Relaxed structures: Fm-3m BaSe(100) on F-43m InSb(100)

2 cells of BaSe(100) on 2 of InSb(100), with [010] along [001]; the film is strained by −1.2% and −1.2% in the plane and +0.7% along its normal. The learned potential PET-MAD placed the film on the substrate, for up to three pairs of terminations. DFT then relaxed up to 6 Å on each side of the interface, with the rest of the substrate held and the rest of the film rigid, and the same atoms of each slab alone.

The strained slab of Fm-3m BaSe(100) alone (12 Ba and 12 Se atoms), relaxed in r2SCAN+rVV10:
24
Lattice="4.6157 4.6157 0 -4.6157 4.6157 0 0 0 30.24" pbc="T T F"
Ba 1.382 2.319 6.878
Se -0.927 4.629 6.86
Se 3.69 4.629 6.856
Ba 1.383 6.935 6.878
Se 1.38 2.322 10.133
Ba -0.927 4.628 10.128
Ba 3.687 4.628 10.127
Se 1.38 6.937 10.133
Ba 1.379 2.316 13.459
Se -0.929 4.624 13.459
Se 3.687 4.624 13.459
Ba 1.379 6.931 13.459
Se 1.379 2.316 16.785
Ba -0.929 4.624 16.785
Ba 3.687 4.624 16.785
Se 1.379 6.931 16.785
Ba 1.382 2.321 20.116
Se -0.926 4.63 20.112
Se 3.689 4.63 20.112
Ba 1.382 6.937 20.116
Se 1.382 2.321 23.384
Ba -0.926 4.628 23.364
Ba 3.689 4.628 23.364
Se 1.382 6.937 23.384

The interface (12 Ba, 14 In, 14 Sb and 12 Se atoms), relaxed in r2SCAN+rVV10:
52
Lattice="4.6157 4.6157 0 -4.6157 4.6157 0 0 0 56" pbc="T T F"
Sb 0.006 2.305 7.393
In 0.005 0.554 9.5
In 0.006 4.045 9.504
Sb -2.301 4.619 11.029
Sb 2.311 4.62 11.031
In -2.288 6.929 12.689
In 2.287 6.929 12.688
Sb 0 2.308 14.311
Sb 0 6.923 14.311
In 0 0 15.943
In 0 4.616 15.943
Sb -2.308 4.616 17.575
Sb 2.308 4.616 17.575
In -2.308 2.308 19.207
In 2.308 2.308 19.207
Sb 0 2.308 20.838
Sb 0 6.923 20.838
In 0 0 22.47
In 0 4.616 22.47
Sb -2.308 4.616 24.102
Sb 2.308 4.616 24.102
In 2.248 2.29 25.72
In -2.262 2.32 25.758
Sb 0.037 2.795 27.433
Sb -0.019 6.713 27.393
In 0.073 0.123 28.319
In 2.042 5.59 29.31
Sb -2.092 4.16 29.749
Ba -0.665 7.003 31.73
Ba -0.561 2.359 32.141
Se 1.641 4.736 32.096
Se -2.965 4.645 32.303
Se -0.646 7.027 35.3
Se -0.613 2.401 35.402
Ba 1.678 4.728 35.37
Ba -2.926 4.699 35.454
Ba -0.629 2.408 38.701
Se -2.937 4.716 38.701
Se 1.679 4.716 38.701
Ba -0.629 7.023 38.701
Se -0.629 2.408 42.027
Ba -2.937 4.716 42.027
Ba 1.679 4.716 42.027
Se -0.629 7.023 42.027
Ba -0.626 2.413 45.358
Se -2.934 4.723 45.353
Se 1.682 4.723 45.353
Ba -0.626 7.029 45.358
Se -0.626 2.413 48.625
Ba -2.934 4.72 48.605
Ba 1.682 4.72 48.605
Se -0.626 7.029 48.625
